Relaxed structures from a DFT study of interstitial H in amorphous In-Ga-Zn oxide (In:Ga:Zn = 1:1:2)

They can include metastable forms and reference structures, such as a clean host or a free molecule. Learned potentials proposed many of the starting structures, and made any amorphous part.

A periodic cell (Ga18HIn18O90Zn36, charge +1), relaxed in HSE06:
163
Lattice="12.7268 0 0 0 12.7268 0 0 0 12.7268" pbc="T T T"
O 5.279 10.036 0.004
In 4.256 2.418 0.344
Zn 10.769 9.94 0.543
O 4.617 0.386 0.626
Ga 10.575 2.42 0.764
Ga 2.063 4.985 0.819
Zn 7.914 0.905 0.855
In 5.612 5.781 0.923
O 3.496 6.168 0.867
O 11.169 0.466 0.952
O 7.852 5.062 0.992
O 12.237 8.659 1.03
Zn 0.516 0.314 1.06
Ga 9.658 5.585 1.084
O 1.236 11.318 1.147
O 10.891 4.204 1.317
Zn 8.133 10.83 1.252
O 0.628 2.135 1.567
Zn 2.605 7.839 1.628
In 5.294 9.598 2.106
O 6.818 1.924 2.212
O 5.819 7.629 2.333
O 8.7 12.432 2.287
O 10.862 10.762 2.383
O 6.145 11.405 2.4
O 3.889 2.385 2.497
Zn 7.28 3.897 2.491
O 1.544 4.59 2.507
O 9.374 6.6 2.564
Ga 10.55 12.64 2.639
O 8.216 9.424 2.735
O 3.321 9.734 2.656
Ga 2.143 11.159 2.676
In 4.881 0.436 2.753
O 10.509 2.068 2.758
In 12.373 3.714 2.787
O 5.653 4.913 2.842
Zn 7.745 7.548 2.885
Zn 12.654 8.784 2.919
H 7.267 1.561 2.994
Zn 1.978 1.988 3.015
O 2.776 0.042 3.285
O 1.603 7.685 3.28
Ga 9.853 9.781 3.564
O 12.019 5.484 3.915
Ga 10.58 6.634 3.911
O 11.034 8.409 3.937
O 0.916 10.403 3.913
Zn 1.616 5.829 4.035
In 4.406 3.643 4.081
O 8.293 3.887 4.085
In 7.448 11.79 4.122
O 11.601 0.004 4.216
Ga 9.463 2.535 4.175
In 5.135 6.687 4.226
O 0.684 2.679 4.408
O 5.786 0.396 4.587
O 8.384 1.037 4.583
O 3.545 5.456 4.552
In 2.52 9.088 4.7
O 7.134 6.955 4.806
O 9.182 10.778 4.965
O 4.459 8.446 5.091
Ga 12.572 11.434 5.067
Zn 12.121 1.583 5.343
O 6.543 10.313 5.327
Zn 2.952 0.078 5.352
Zn 7.987 5.226 5.446
O 9.846 5.976 5.428
Zn 6.778 1.836 5.518
O 3.25 2.047 5.525
O 5.746 3.441 5.63
Zn 7.443 8.692 5.625
O 3.398 10.945 5.564
O 10.428 2.529 5.762
Zn 11.914 5.363 5.913
O 1.189 5.245 5.965
Ga 4.901 10.049 6.047
O 11.781 10.13 6.07
O 0.932 12.592 6.076
Zn 9.341 0.817 6.256
In 1.75 3.296 6.314
O 1.602 8.313 6.354
Zn 4.617 2.658 7.013
O 11.688 7.28 7.028
O 8.754 8.655 7.022
Ga 12.699 8.815 6.956
In 9.894 10.428 6.968
Zn 2.086 6.568 7.083
Zn 9.644 6.823 7.107
O 7.951 1.828 7.192
O 10.434 12.379 7.162
O 0.314 2.191 7.427
Zn 9.56 3.479 7.431
O 8.307 5.014 7.42
O 11.385 4.67 7.634
O 3.927 6.554 7.657
Ga 0.77 0.445 7.81
O 5.184 9.684 7.821
O 3.172 3.609 7.948
O 5.315 1.135 8.036
Ga 7.107 1.059 8.614
Ga 11.808 6.301 8.644
Zn 4.961 7.906 8.565
O 0.205 9.584 8.598
Ga 3.994 5.102 8.707
Zn 10.539 0.405 8.849
O 2.262 0.116 8.904
Ga 7.292 5.339 8.947
O 0.987 6.595 8.868
O 6.812 7.128 8.924
O 10.229 2.383 9.002
O 5.687 4.42 9.039
O 7.453 12.024 9.009
In 12.059 3.319 9.134
O 9.966 6.995 9.127
In 8.431 8.431 9.134
Zn 6.019 10.77 9.094
O 9.807 10.082 9.228
O 12.456 12.624 9.265
In 4.134 0.515 9.544
In 1.593 8.499 9.671
Zn 11.553 9.689 10.038
O 3.64 8.334 10.092
O 7.249 1.985 10.189
O 11.734 5.22 10.176
O 0.981 3.353 10.312
O 7.151 9.609 10.323
Ga 1.239 12.158 10.324
O 3.193 5.349 10.385
Zn 5.799 3.192 10.507
O 8.261 4.747 10.459
O 9.729 0.178 10.595
Zn 2.845 3.418 10.551
Zn 1.02 5.43 10.58
O 4.798 11.605 10.615
Zn 9.134 2.13 10.672
Zn 9.911 5.74 10.705
O 1.918 10.548 10.778
In 8.521 11.229 10.783
O 4.184 2.084 10.854
O 12.699 8.328 11.024
Zn 3.689 9.855 11.408
In 11.492 0.181 11.622
Zn 3.695 6.911 11.585
Zn 6.354 8.632 11.698
O 11.812 10.845 11.693
O 0.908 0.533 11.76
O 11.446 2.329 11.814
O 5.652 6.981 12.008
Zn 7.694 3.958 12.147
Zn 0.675 2.574 12.15
Ga 5.534 11.877 12.34
O 10.235 6.559 12.409
O 7.312 12.207 12.392
O 5.709 3.809 12.495
O 0.863 5.824 12.468
Zn 12.108 7.068 12.475
In 0.819 9.76 12.485
O 9.043 10.065 12.477
O 2.505 3.421 12.63
O 2.61 8.637 12.637
O 8.846 2.375 12.696

A periodic cell (Ga18HIn18O90Zn36, charge -1), relaxed in r2SCAN:
163
Lattice="12.7268 0 0 0 12.7268 0 0 0 12.7268" pbc="T T T"
O 5.303 10.032 0.061
In 4.51 2.462 0.385
Zn 10.491 9.574 0.499
O 4.477 0.315 0.557
Ga 10.548 2.417 0.69
Ga 2.149 4.956 0.799
O 3.542 6.213 0.834
Zn 7.821 0.968 0.87
In 5.686 5.823 0.924
Zn 0.474 0.293 1.001
O 11.13 0.475 0.96
O 10.937 4.27 1.04
Ga 9.621 5.583 1.017
O 12.125 8.526 1.043
O 7.838 4.998 1.072
O 1.123 11.291 1.225
Zn 7.994 10.857 1.306
O 0.592 2.163 1.367
Zn 2.563 7.819 1.615
O 6.422 1.994 1.746
In 5.275 9.599 2.149
O 5.873 7.628 2.325
O 10.731 10.592 2.271
O 8.664 12.459 2.264
O 3.828 2.441 2.481
Zn 7.064 3.684 2.505
O 1.552 4.586 2.496
O 9.425 6.594 2.526
O 6.175 11.416 2.456
Ga 10.516 12.445 2.536
In 5.002 0.566 2.625
In 12.308 3.753 2.582
Zn 1.999 1.856 2.705
O 10.509 2.321 2.692
O 3.297 9.759 2.67
Ga 2.134 11.206 2.712
O 8.133 9.395 2.816
O 5.558 4.896 2.873
Zn 7.781 7.498 2.852
Zn 12.606 8.864 2.888
O 1.519 7.743 3.229
O 2.864 0.059 3.275
Ga 9.797 9.715 3.594
O 12.056 5.449 3.86
Ga 10.633 6.619 3.876
O 0.886 10.421 3.929
Zn 1.49 5.914 4.003
O 11.032 8.396 3.979
O 0.522 2.433 4.09
Ga 9.431 2.486 4.131
In 4.018 3.832 4.097
O 11.481 12.669 4.091
O 8.062 3.706 4.173
In 5.214 6.705 4.203
In 7.423 11.838 4.181
H 1.138 3.067 4.51
O 3.433 5.814 4.486
O 5.617 0.444 4.629
O 8.32 1.012 4.627
In 2.549 9.062 4.66
O 7.222 6.966 4.797
O 4.561 8.507 5.011
O 9.159 10.752 4.968
Ga 12.469 11.422 5.038
Zn 3.729 12.725 5.229
Zn 6.774 2.049 5.377
Zn 8.034 5.216 5.396
O 9.898 5.902 5.378
Zn 12.078 1.488 5.465
O 6.576 10.415 5.493
O 5.429 3.358 5.618
Zn 7.486 8.757 5.551
O 3.405 10.883 5.602
O 10.424 2.507 5.72
Zn 11.904 5.325 5.917
O 1.135 5.365 5.965
Ga 4.911 9.993 6.11
O 11.724 10.096 6.061
O 0.49 12.707 6.094
Zn 9.251 0.856 6.32
O 1.62 8.345 6.335
In 2.119 3.533 6.411
O 3.072 1.317 6.455
Ga 12.698 8.813 6.935
O 11.685 7.271 7.018
O 8.754 8.61 6.997
In 9.854 10.42 6.998
Zn 2.126 6.627 7.08
Zn 9.652 6.799 7.067
O 7.904 1.958 7.187
Zn 4.64 2.524 7.152
O 10.316 12.382 7.173
Ga 1.546 0.768 7.332
O 0.546 2.361 7.397
Zn 9.585 3.458 7.44
O 8.355 5.023 7.375
O 11.362 4.662 7.641
O 3.959 6.574 7.679
O 5.117 9.654 7.884
O 5.376 1.068 8.158
O 3.281 3.6 8.179
Ga 7.176 1.06 8.629
Ga 11.824 6.306 8.646
O 0.235 9.537 8.585
Zn 5 7.898 8.677
Ga 4.093 5.155 8.78
O 2.203 0.133 8.941
Zn 10.678 0.352 8.853
O 10.342 2.324 8.943
Ga 7.373 5.332 8.931
O 1.022 6.568 8.868
O 6.827 7.097 8.895
O 5.777 4.416 8.998
O 7.455 11.998 8.953
In 12.178 3.301 9.072
O 9.966 6.955 9.102
In 8.432 8.409 9.136
Zn 5.996 10.768 9.097
O 9.79 10.069 9.236
In 4.104 0.488 9.616
O 12.18 12.134 9.637
In 1.599 8.483 9.733
Zn 11.614 9.903 9.991
O 3.661 8.326 10.148
O 7.37 2.004 10.186
O 11.788 5.211 10.183
O 1.064 3.361 10.347
O 7.12 9.595 10.283
Ga 1.166 12.108 10.259
Zn 5.883 3.17 10.446
O 8.328 4.737 10.447
O 3.285 5.401 10.451
O 9.648 0.151 10.589
Zn 2.954 3.446 10.634
Zn 1.094 5.436 10.583
O 4.78 11.536 10.621
Zn 9.27 2.137 10.669
Zn 9.964 5.726 10.695
O 1.871 10.524 10.823
In 8.46 11.211 10.75
O 4.297 2.081 10.883
O 12.67 8.314 11.026
Zn 3.692 9.832 11.485
In 11.434 0.039 11.615
Zn 3.886 6.95 11.603
O 0.893 0.479 11.748
O 11.383 2.242 11.717
O 11.516 10.665 11.899
Zn 6.824 8.759 12.023
Zn 0.684 2.511 12.074
Zn 7.709 3.962 12.141
O 5.825 7.161 12.089
O 5.73 3.994 12.332
Ga 5.503 11.857 12.345
O 10.174 6.649 12.375
Zn 12.116 6.989 12.437
O 7.301 12.185 12.406
O 0.89 5.778 12.477
In 0.692 9.74 12.528
O 8.631 9.744 12.552
O 8.821 2.384 12.685
O 2.653 3.402 12.656
O 2.544 8.698 12.686

A periodic cell (Ga18HIn18O90Zn36, charge -1), relaxed in HSE06:
163
Lattice="12.7268 0 0 0 12.7268 0 0 0 12.7268" pbc="T T T"
O 5.301 10.045 0.05
In 4.515 2.469 0.39
Zn 10.5 9.593 0.501
O 4.495 0.332 0.556
Ga 10.536 2.406 0.714
Ga 2.146 4.958 0.789
O 3.54 6.213 0.815
Zn 7.812 0.962 0.871
In 5.681 5.819 0.926
Zn 0.465 0.296 0.995
O 11.132 0.466 0.97
Ga 9.622 5.579 1.025
O 12.138 8.544 1.047
O 10.925 4.256 1.067
O 7.839 5.006 1.066
O 1.133 11.303 1.237
Zn 7.997 10.857 1.3
O 0.593 2.169 1.362
Zn 2.566 7.81 1.609
O 6.423 1.993 1.754
In 5.264 9.615 2.122
O 5.855 7.654 2.324
O 10.724 10.594 2.275
O 8.665 12.453 2.266
O 6.176 11.412 2.442
O 3.844 2.451 2.481
Zn 7.067 3.694 2.503
O 1.527 4.606 2.476
O 9.417 6.587 2.529
Ga 10.513 12.44 2.541
In 5.011 0.574 2.617
In 12.309 3.757 2.581
Zn 2.013 1.875 2.688
O 10.509 2.309 2.702
O 3.314 9.774 2.695
Ga 2.144 11.208 2.718
O 8.147 9.386 2.796
O 5.564 4.909 2.86
Zn 7.771 7.5 2.852
Zn 12.613 8.856 2.897
O 1.532 7.751 3.233
O 2.877 0.064 3.259
Ga 9.796 9.709 3.587
O 12.038 5.44 3.863
Ga 10.624 6.614 3.874
O 0.896 10.432 3.936
Zn 1.51 5.912 4.001
O 11.027 8.389 3.965
O 0.516 2.432 4.067
Ga 9.424 2.465 4.134
In 4.026 3.82 4.112
O 11.472 12.647 4.1
O 8.072 3.695 4.169
In 5.208 6.72 4.184
In 7.415 11.819 4.169
O 3.457 5.801 4.448
H 1.149 3.036 4.492
O 5.624 0.42 4.606
O 8.321 0.986 4.623
In 2.547 9.064 4.665
O 7.205 6.963 4.787
O 9.134 10.713 4.971
O 4.524 8.465 5.062
Ga 12.479 11.421 5.05
Zn 3.738 12.7 5.212
Zn 12.08 1.482 5.429
Zn 6.781 2.019 5.381
Zn 8.036 5.214 5.392
O 9.887 5.921 5.379
O 6.547 10.385 5.442
O 5.439 3.328 5.604
Zn 7.497 8.755 5.551
O 3.408 10.864 5.602
O 10.417 2.482 5.717
Zn 11.921 5.35 5.913
O 1.15 5.391 5.968
Ga 4.904 9.969 6.11
O 11.728 10.096 6.068
O 0.47 12.713 6.118
Zn 9.252 0.845 6.316
O 1.613 8.361 6.333
In 2.136 3.556 6.365
O 3.099 1.262 6.467
Ga 12.701 8.819 6.947
O 11.686 7.281 7.025
O 8.753 8.61 7.004
In 9.86 10.4 6.992
Zn 4.622 2.498 7.13
Zn 2.122 6.653 7.095
Zn 9.654 6.792 7.077
O 7.908 1.936 7.194
O 10.266 12.352 7.199
Ga 1.557 0.786 7.323
O 0.583 2.388 7.378
Zn 9.585 3.448 7.446
O 8.352 5.015 7.382
O 11.365 4.671 7.625
O 3.951 6.574 7.699
O 5.137 9.658 7.882
O 3.284 3.61 8.133
O 5.379 1.092 8.198
Ga 7.179 1.068 8.648
Ga 11.824 6.311 8.642
O 0.241 9.535 8.595
Zn 4.997 7.904 8.666
Ga 4.092 5.138 8.767
Zn 10.679 0.342 8.857
O 10.382 2.32 8.941
Ga 7.376 5.338 8.939
O 1.012 6.592 8.88
O 6.838 7.103 8.902
O 2.188 0.161 8.954
In 12.203 3.313 9.024
O 5.778 4.433 9.018
O 7.439 12.011 8.982
O 9.97 6.965 9.105
In 8.436 8.411 9.131
Zn 5.986 10.774 9.116
O 9.785 10.059 9.236
In 4.085 0.503 9.617
O 12.17 12.128 9.651
In 1.588 8.493 9.754
Zn 11.613 9.919 9.994
O 7.399 2.036 10.182
O 11.788 5.198 10.156
O 3.642 8.323 10.16
O 1.051 3.353 10.344
O 7.131 9.593 10.278
Ga 1.155 12.113 10.257
Zn 5.88 3.163 10.441
O 3.284 5.385 10.435
O 8.328 4.759 10.457
O 9.65 0.137 10.597
Zn 1.079 5.429 10.576
O 4.766 11.562 10.619
Zn 9.3 2.128 10.682
Zn 2.94 3.447 10.662
Zn 9.974 5.734 10.694
In 8.455 11.211 10.746
O 1.863 10.537 10.824
O 4.291 2.085 10.883
O 12.677 8.336 11.041
Zn 3.673 9.832 11.493
In 11.424 0.036 11.624
Zn 3.915 6.918 11.575
O 0.869 0.477 11.745
O 11.354 2.226 11.74
O 11.529 10.677 11.909
Zn 6.819 8.765 12.011
Zn 0.647 2.505 12.064
Zn 7.712 3.963 12.142
O 5.831 7.157 12.107
O 5.732 3.987 12.342
Ga 5.501 11.868 12.335
O 10.195 6.628 12.385
Zn 12.13 7.01 12.45
O 7.294 12.186 12.395
O 0.893 5.78 12.467
In 0.692 9.763 12.539
O 8.638 9.759 12.54
O 8.818 2.383 12.703
O 2.665 3.403 12.669
O 2.53 8.745 12.719

A periodic cell (Ga18HIn18O90Zn36, charge -1), relaxed in r2SCAN:
163
Lattice="12.7268 0 0 0 12.7268 0 0 0 12.7268" pbc="T T T"
O 5.247 10.041 0.118
In 4.443 2.433 0.387
Zn 10.711 9.878 0.529
O 4.385 0.297 0.566
Ga 10.599 2.39 0.723
Zn 7.828 0.936 0.807
Ga 2.091 4.988 0.843
O 11.202 0.424 0.912
In 5.646 5.808 0.926
O 3.505 6.198 0.909
O 7.826 4.967 1.036
O 12.183 8.616 1.049
Zn 0.557 0.273 1.066
Ga 9.613 5.506 1.102
Zn 8.084 10.873 1.179
O 1.247 11.269 1.215
O 10.906 4.172 1.294
O 6.387 1.984 1.531
O 0.633 2.098 1.571
Zn 2.705 7.889 1.698
O 8.689 12.469 2.222
O 6.209 11.559 2.302
O 5.77 7.643 2.385
In 5.446 9.677 2.445
O 10.786 10.704 2.366
O 3.787 2.443 2.477
Zn 7.089 3.602 2.473
O 1.472 4.636 2.505
O 9.366 6.611 2.529
O 8.147 9.367 2.607
Ga 10.535 12.609 2.577
In 5.016 0.632 2.66
O 10.522 2.022 2.725
O 3.37 9.716 2.741
Ga 2.215 11.181 2.734
In 12.364 3.665 2.805
O 5.663 4.948 2.837
Zn 7.693 7.448 2.879
Zn 12.616 8.722 2.939
Zn 2.003 1.92 3.031
O 2.892 0.037 3.337
O 1.582 7.67 3.301
Ga 9.764 9.691 3.506
H 6.022 2.449 3.778
Ga 10.49 6.556 3.95
O 10.971 8.35 3.945
O 0.902 10.403 3.932
O 8.291 3.837 3.961
O 11.947 5.42 3.952
Ga 9.438 2.473 4.124
Zn 1.645 5.796 4.056
In 7.426 11.831 4.075
In 4.529 3.581 4.151
O 11.502 12.656 4.183
In 5.112 6.62 4.254
O 0.724 2.619 4.426
O 8.345 0.977 4.607
O 3.528 5.354 4.604
O 5.659 0.268 4.714
In 2.445 9.084 4.746
O 6.292 10.054 4.747
O 7.125 6.926 4.81
O 8.976 10.558 4.98
Ga 12.506 11.398 5.07
O 4.298 8.28 5.226
Zn 3.683 0.114 5.281
Zn 12.145 1.488 5.329
Zn 6.73 1.958 5.383
O 9.715 5.86 5.426
Zn 7.764 5.036 5.469
Zn 7.511 8.739 5.487
O 3.472 2.113 5.567
O 10.44 2.47 5.719
O 3.438 10.938 5.65
O 5.962 3.775 5.833
Zn 11.88 5.267 5.916
O 1.163 5.216 5.969
Ga 4.902 9.904 5.979
O 11.698 10.071 6.05
O 0.643 12.663 6.108
Zn 9.304 0.821 6.274
In 1.845 3.265 6.298
O 1.532 8.303 6.409
O 11.593 7.235 7.017
O 8.659 8.605 7.026
Ga 12.606 8.77 6.977
In 9.832 10.361 6.998
O 7.918 1.878 7.144
Zn 2.052 6.54 7.076
Zn 9.522 6.734 7.091
Zn 4.837 2.935 7.175
O 10.339 12.321 7.163
Zn 9.587 3.462 7.406
O 0.411 2.248 7.527
O 8.318 4.984 7.456
O 11.364 4.619 7.647
O 3.874 6.604 7.701
O 5.443 9.613 7.704
Ga 0.765 0.468 7.833
O 5.298 1.186 8.005
O 3.183 3.66 7.97
Ga 7.094 1.046 8.55
Ga 11.747 6.265 8.64
Zn 4.98 7.915 8.582
O 0.13 9.555 8.618
Zn 10.522 0.371 8.829
Ga 3.95 5.156 8.759
O 2.269 0.043 8.882
O 0.94 6.572 8.865
O 7.441 11.997 8.916
O 10.24 2.347 8.981
O 5.651 4.377 8.961
Ga 7.281 5.285 8.956
O 6.768 7.062 8.96
O 9.916 6.951 9.142
Zn 5.967 10.762 9.112
In 12.092 3.28 9.193
In 8.365 8.387 9.158
O 9.776 10.031 9.244
O 12.446 12.641 9.309
In 4.135 0.536 9.539
In 1.577 8.482 9.671
O 7.238 1.947 10.144
O 3.653 8.378 10.079
Zn 11.508 9.626 10.082
O 11.71 5.194 10.193
O 7.091 9.602 10.327
Ga 1.267 12.126 10.33
O 1.036 3.374 10.375
O 3.187 5.414 10.44
Zn 5.817 3.189 10.471
O 8.25 4.672 10.46
O 9.717 0.161 10.579
Zn 9.115 2.132 10.63
Zn 1.005 5.438 10.596
O 4.781 11.57 10.588
Zn 2.905 3.474 10.682
Zn 9.878 5.693 10.724
In 8.475 11.229 10.749
O 1.901 10.499 10.796
O 4.214 2.09 10.856
O 12.677 8.28 11.049
Zn 3.695 9.846 11.471
In 11.518 0.161 11.577
Zn 3.705 6.963 11.638
O 11.787 10.802 11.713
O 0.95 0.493 11.775
O 11.514 2.314 11.782
Zn 6.349 8.735 11.833
O 5.669 7.044 12.019
Zn 0.751 2.553 12.203
Zn 7.654 3.91 12.174
O 5.658 3.986 12.314
O 7.262 12.184 12.334
O 10.204 6.507 12.426
O 9.001 10.028 12.438
Ga 5.46 11.864 12.391
O 0.863 5.805 12.481
Zn 12.08 7.005 12.507
In 0.797 9.722 12.526
O 8.884 2.351 12.633
O 2.583 3.419 12.686
O 2.601 8.61 12.656

A periodic cell (Ga18HIn18O90Zn36, charge -1), relaxed in HSE06:
163
Lattice="12.7268 0 0 0 12.7268 0 0 0 12.7268" pbc="T T T"
O 5.248 10.044 0.111
In 4.444 2.434 0.388
Zn 10.723 9.894 0.524
O 4.404 0.308 0.561
Zn 7.818 0.927 0.809
Ga 10.587 2.377 0.752
Ga 2.095 4.989 0.83
O 11.203 0.403 0.926
In 5.639 5.798 0.914
O 3.505 6.197 0.893
O 7.833 4.968 1.031
O 12.199 8.632 1.046
Zn 0.543 0.274 1.065
Ga 9.617 5.498 1.111
Zn 8.091 10.865 1.18
O 1.251 11.275 1.22
O 10.893 4.152 1.335
O 6.385 1.984 1.532
O 0.624 2.103 1.584
Zn 2.713 7.892 1.689
O 8.677 12.455 2.23
O 6.194 11.553 2.312
O 5.755 7.662 2.382
In 5.432 9.685 2.434
O 10.767 10.7 2.364
O 3.793 2.45 2.471
Zn 7.093 3.615 2.467
O 1.468 4.661 2.491
O 9.358 6.601 2.532
O 8.143 9.36 2.605
Ga 10.52 12.6 2.583
In 5.025 0.646 2.651
O 10.49 1.985 2.725
O 3.372 9.728 2.742
Ga 2.216 11.185 2.736
In 12.382 3.686 2.803
O 5.67 4.968 2.822
Zn 7.684 7.446 2.871
Zn 12.618 8.713 2.94
Zn 2.009 1.926 3.027
O 2.897 0.041 3.323
O 1.595 7.681 3.299
Ga 9.757 9.684 3.501
H 6.01 2.454 3.757
Ga 10.48 6.554 3.949
O 10.965 8.345 3.93
O 0.91 10.41 3.939
O 8.281 3.804 3.978
O 11.931 5.417 3.953
Zn 1.68 5.803 4.048
Ga 9.426 2.444 4.13
In 4.551 3.585 4.144
In 7.414 11.82 4.073
In 5.114 6.638 4.236
O 11.502 12.636 4.18
O 0.718 2.632 4.42
O 8.334 0.949 4.617
O 3.56 5.356 4.578
O 5.655 0.272 4.692
In 2.45 9.091 4.741
O 7.112 6.931 4.802
O 6.292 10.066 4.768
O 8.969 10.54 4.975
Ga 12.509 11.393 5.077
O 4.296 8.287 5.213
Zn 3.692 0.113 5.254
Zn 12.145 1.48 5.298
Zn 6.735 1.952 5.382
O 9.7 5.876 5.422
Zn 7.767 5.036 5.467
Zn 7.511 8.74 5.487
O 3.462 2.126 5.554
O 3.435 10.937 5.646
O 10.434 2.441 5.714
O 5.957 3.751 5.835
Zn 11.905 5.291 5.914
O 1.188 5.217 5.958
Ga 4.894 9.905 5.98
O 11.704 10.069 6.061
O 0.62 12.667 6.118
Zn 9.297 0.812 6.282
In 1.851 3.271 6.289
O 1.528 8.304 6.386
O 11.604 7.232 7.014
O 8.66 8.607 7.029
Ga 12.615 8.767 6.979
In 9.834 10.345 6.988
Zn 2.051 6.554 7.083
Zn 9.524 6.726 7.096
O 7.926 1.871 7.163
Zn 4.818 2.918 7.165
O 10.292 12.294 7.185
Zn 9.58 3.449 7.416
O 0.446 2.259 7.531
O 8.317 4.981 7.462
O 11.369 4.622 7.632
O 3.87 6.604 7.714
O 5.421 9.624 7.707
Ga 0.782 0.478 7.833
O 5.298 1.188 8.034
O 3.184 3.671 7.955
Ga 7.095 1.054 8.568
Ga 11.748 6.265 8.633
Zn 4.98 7.919 8.576
O 0.142 9.539 8.618
Zn 10.543 0.364 8.834
Ga 3.952 5.152 8.757
O 2.272 0.055 8.899
O 0.934 6.585 8.868
O 7.429 12.01 8.949
O 10.27 2.343 8.989
O 5.653 4.395 8.976
Ga 7.283 5.293 8.961
O 6.78 7.072 8.958
O 9.924 6.96 9.139
Zn 5.973 10.76 9.118
In 12.107 3.291 9.157
In 8.373 8.389 9.151
O 9.774 10.021 9.241
O 12.457 12.642 9.293
In 4.132 0.539 9.553
In 1.57 8.482 9.69
O 7.256 1.97 10.147
O 3.636 8.376 10.084
Zn 11.515 9.638 10.078
O 11.71 5.184 10.169
O 7.105 9.594 10.324
Ga 1.253 12.13 10.329
O 1.018 3.365 10.375
O 3.183 5.404 10.432
Zn 5.812 3.189 10.467
O 8.246 4.697 10.467
O 9.729 0.145 10.584
Zn 9.135 2.114 10.642
Zn 0.994 5.428 10.591
O 4.778 11.581 10.589
Zn 2.889 3.472 10.692
Zn 9.887 5.701 10.722
In 8.476 11.226 10.748
O 1.891 10.511 10.797
O 4.211 2.095 10.854
O 12.684 8.295 11.057
Zn 3.682 9.85 11.471
In 11.507 0.163 11.597
Zn 3.716 6.956 11.626
O 11.8 10.813 11.709
O 0.928 0.491 11.772
O 11.498 2.299 11.821
Zn 6.357 8.737 11.836
O 5.672 7.046 12.033
Zn 0.733 2.55 12.204
Zn 7.66 3.909 12.173
O 5.659 3.977 12.323
O 7.261 12.174 12.333
O 10.227 6.48 12.437
O 9.01 10.038 12.431
Ga 5.463 11.863 12.387
O 0.862 5.798 12.476
Zn 12.094 7.02 12.514
In 0.802 9.739 12.528
O 8.884 2.343 12.645
O 2.581 3.412 12.692
O 2.591 8.627 12.66
